Relaxed surfaces of Ni3Al6Cu6Au2Ag2 (I4/mmm)

Miller indices refer to the conventional cell with roughly a = 2.9 Å, c = 57.9 Å. A slab's termination, or an adsorbate's site, needn't be the most stable one. Unless it was free, the lattice is the bulk crystal's, which may come from another functional.

A (001) slab with Ag2 beyond the crystal's formula (Ag4Al6Au2Cu6Ni3), relaxed in r2SCAN:
21
Lattice="2.9448 0 0 0 2.9448 0 0 0 45.3129" pbc="T T F"
Ag 0 0 7.228
Ag 1.472 1.472 9.197
Au 0 0 11.237
Cu 1.472 1.472 12.915
Al 0 0 14.333
Ni 1.472 1.472 15.703
Al 0 0 17.083
Cu 1.472 1.472 18.495
Cu 0 0 19.869
Al 1.472 1.472 21.28
Ni 0 0 22.656
Al 1.472 1.472 24.033
Cu 0 0 25.444
Cu 1.472 1.472 26.818
Al 0 0 28.23
Ni 1.472 1.472 29.61
Al 0 0 30.98
Cu 1.472 1.472 32.398
Au 0 0 34.076
Ag 1.472 1.472 36.116
Ag 0 0 38.085

A (001) slab with Ag6Au2 beyond the crystal's formula (Ag10Al12Au6Cu12Ni6), relaxed in r2SCAN:
46
Lattice="4.1646 0 0 0 4.1646 0 0 0 49.3605" pbc="T T F"
Ag 0 0 7.181
Au 2.082 2.082 7.27
Ag 2.082 0 9.2
Ag 0 2.082 9.2
Ag 0 0 11.209
Ag 2.082 2.082 11.223
Au 2.082 0 13.252
Au 0 2.082 13.252
Cu 0 0 14.931
Cu 2.082 2.082 14.94
Al 2.082 0 16.354
Al 0 2.082 16.354
Ni 0 0 17.719
Ni 2.082 2.082 17.72
Al 2.082 0 19.104
Al 0 2.082 19.104
Cu 0 0 20.517
Cu 2.082 2.082 20.513
Cu 2.082 0 21.891
Cu 0 2.082 21.891
Al 0 0 23.304
Al 2.082 2.082 23.302
Ni 2.082 0 24.68
Ni 0 2.082 24.68
Al 0 0 26.057
Al 2.082 2.082 26.058
Cu 2.082 0 27.47
Cu 0 2.082 27.47
Cu 0 0 28.844
Cu 2.082 2.082 28.847
Al 2.082 0 30.257
Al 0 2.082 30.257
Ni 0 0 31.642
Ni 2.082 2.082 31.641
Al 2.082 0 33.006
Al 0 2.082 33.006
Cu 0 0 34.43
Cu 2.082 2.082 34.421
Au 2.082 0 36.108
Au 0 2.082 36.108
Ag 2.082 2.082 38.138
Ag 0 0 38.152
Ag 2.082 0 40.161
Ag 0 2.082 40.161
Au 2.082 2.082 42.091
Ag 0 0 42.18

A (001) slab with Al2Au2Ni beyond the crystal's formula (Ag2Al8Au4Cu6Ni4), relaxed in r2SCAN:
24
Lattice="2.9448 0 0 0 2.9448 0 0 0 48.8897" pbc="T T F"
Au 0 0 6.964
Al 1.472 1.472 8.607
Ni 0 0 10.038
Al 1.472 1.472 11.39
Cu 0 0 12.795
Cu 1.472 1.472 14.17
Al 0 0 15.571
Ni 1.472 1.472 16.947
Al 0 0 18.317
Cu 1.472 1.472 19.729
Au 0 0 21.408
Ag 1.472 1.472 23.44
Ag 0 0 25.45
Au 1.472 1.472 27.482
Cu 0 0 29.16
Al 1.472 1.472 30.572
Ni 0 0 31.942
Al 1.472 1.472 33.319
Cu 0 0 34.719
Cu 1.472 1.472 36.095
Al 0 0 37.5
Ni 1.472 1.472 38.852
Al 0 0 40.283
Au 1.472 1.472 41.925

A (001) slab with Al6Au2Cu4Ni3 beyond the crystal's formula (Ag2Al12Au4Cu10Ni6), relaxed in r2SCAN:
34
Lattice="2.9448 0 0 0 2.9448 0 0 0 62.801" pbc="T T F"
Au 0 0 6.963
Al 1.472 1.472 8.601
Ni 0 0 10.036
Al 1.472 1.472 11.386
Cu 0 0 12.794
Cu 1.472 1.472 14.171
Al 0 0 15.573
Ni 1.472 1.472 16.943
Al 0 0 18.325
Cu 1.472 1.472 19.732
Cu 0 0 21.104
Al 1.472 1.472 22.517
Ni 0 0 23.899
Al 1.472 1.472 25.267
Cu 0 0 26.684
Au 1.472 1.472 28.364
Ag 0 0 30.395
Ag 1.472 1.472 32.406
Au 0 0 34.437
Cu 1.472 1.472 36.117
Al 0 0 37.534
Ni 1.472 1.472 38.902
Al 0 0 40.284
Cu 1.472 1.472 41.697
Cu 0 0 43.069
Al 1.472 1.472 44.476
Ni 0 0 45.858
Al 1.472 1.472 47.228
Cu 0 0 48.63
Cu 1.472 1.472 50.007
Al 0 0 51.415
Ni 1.472 1.472 52.765
Al 0 0 54.2
Au 1.472 1.472 55.838

A (001) slab with Al4Au2Cu4Ni beyond the crystal's formula (Ag2Al10Au4Cu10Ni4), relaxed in r2SCAN:
30
Lattice="2.9448 0 0 0 2.9448 0 0 0 57.2329" pbc="T T F"
Au 0 0 6.91
Al 1.472 1.472 8.55
Cu 0 0 10.011
Cu 1.472 1.472 11.385
Al 0 0 12.797
Ni 1.472 1.472 14.185
Al 0 0 15.553
Cu 1.472 1.472 16.955
Cu 0 0 18.332
Al 1.472 1.472 19.738
Ni 0 0 21.115
Al 1.472 1.472 22.487
Cu 0 0 23.902
Au 1.472 1.472 25.581
Ag 0 0 27.612
Ag 1.472 1.472 29.621
Au 0 0 31.652
Cu 1.472 1.472 33.331
Al 0 0 34.746
Ni 1.472 1.472 36.118
Al 0 0 37.495
Cu 1.472 1.472 38.901
Cu 0 0 40.278
Al 1.472 1.472 41.68
Ni 0 0 43.048
Al 1.472 1.472 44.436
Cu 0 0 45.848
Cu 1.472 1.472 47.222
Al 0 0 48.683
Au 1.472 1.472 50.323

A (001) slab with Ag2Al4Au4Cu2Ni2 beyond the crystal's formula (Ag4Al10Au6Cu8Ni5), relaxed in r2SCAN:
33
Lattice="2.9448 0 0 0 2.9448 0 0 0 63.8856" pbc="T T F"
Au 0 0 6.908
Al 1.472 1.472 8.555
Ni 0 0 9.99
Al 1.472 1.472 11.337
Cu 0 0 12.753
Au 1.472 1.472 14.435
Ag 0 0 16.472
Ag 1.472 1.472 18.484
Au 0 0 20.514
Cu 1.472 1.472 22.195
Al 0 0 23.616
Ni 1.472 1.472 24.985
Al 0 0 26.367
Cu 1.472 1.472 27.78
Cu 0 0 29.154
Al 1.472 1.472 30.565
Ni 0 0 31.943
Al 1.472 1.472 33.321
Cu 0 0 34.732
Cu 1.472 1.472 36.106
Al 0 0 37.518
Ni 1.472 1.472 38.901
Al 0 0 40.269
Cu 1.472 1.472 41.691
Au 0 0 43.371
Ag 1.472 1.472 45.402
Ag 0 0 47.414
Au 1.472 1.472 49.45
Cu 0 0 51.133
Al 1.472 1.472 52.549
Ni 0 0 53.895
Al 1.472 1.472 55.33
Au 0 0 56.978

A (001) slab with Ag2Al4Au4Cu6Ni2 beyond the crystal's formula (Ag4Al10Au6Cu12Ni5), relaxed in r2SCAN:
37
Lattice="2.9448 0 0 0 2.9448 0 0 0 69.4602" pbc="T T F"
Au 0 0 7.012
Cu 1.472 1.472 8.635
Cu 0 0 10.019
Al 1.472 1.472 11.408
Ni 0 0 12.798
Al 1.472 1.472 14.164
Cu 0 0 15.571
Au 1.472 1.472 17.249
Ag 0 0 19.281
Ag 1.472 1.472 21.29
Au 0 0 23.319
Cu 1.472 1.472 24.997
Al 0 0 26.411
Ni 1.472 1.472 27.779
Al 0 0 29.16
Cu 1.472 1.472 30.571
Cu 0 0 31.944
Al 1.472 1.472 33.353
Ni 0 0 34.73
Al 1.472 1.472 36.107
Cu 0 0 37.516
Cu 1.472 1.472 38.89
Al 0 0 40.3
Ni 1.472 1.472 41.681
Al 0 0 43.049
Cu 1.472 1.472 44.464
Au 0 0 46.141
Ag 1.472 1.472 48.171
Ag 0 0 50.179
Au 1.472 1.472 52.211
Cu 0 0 53.889
Al 1.472 1.472 55.296
Ni 0 0 56.663
Al 1.472 1.472 58.053
Cu 0 0 59.441
Cu 1.472 1.472 60.825
Au 0 0 62.448
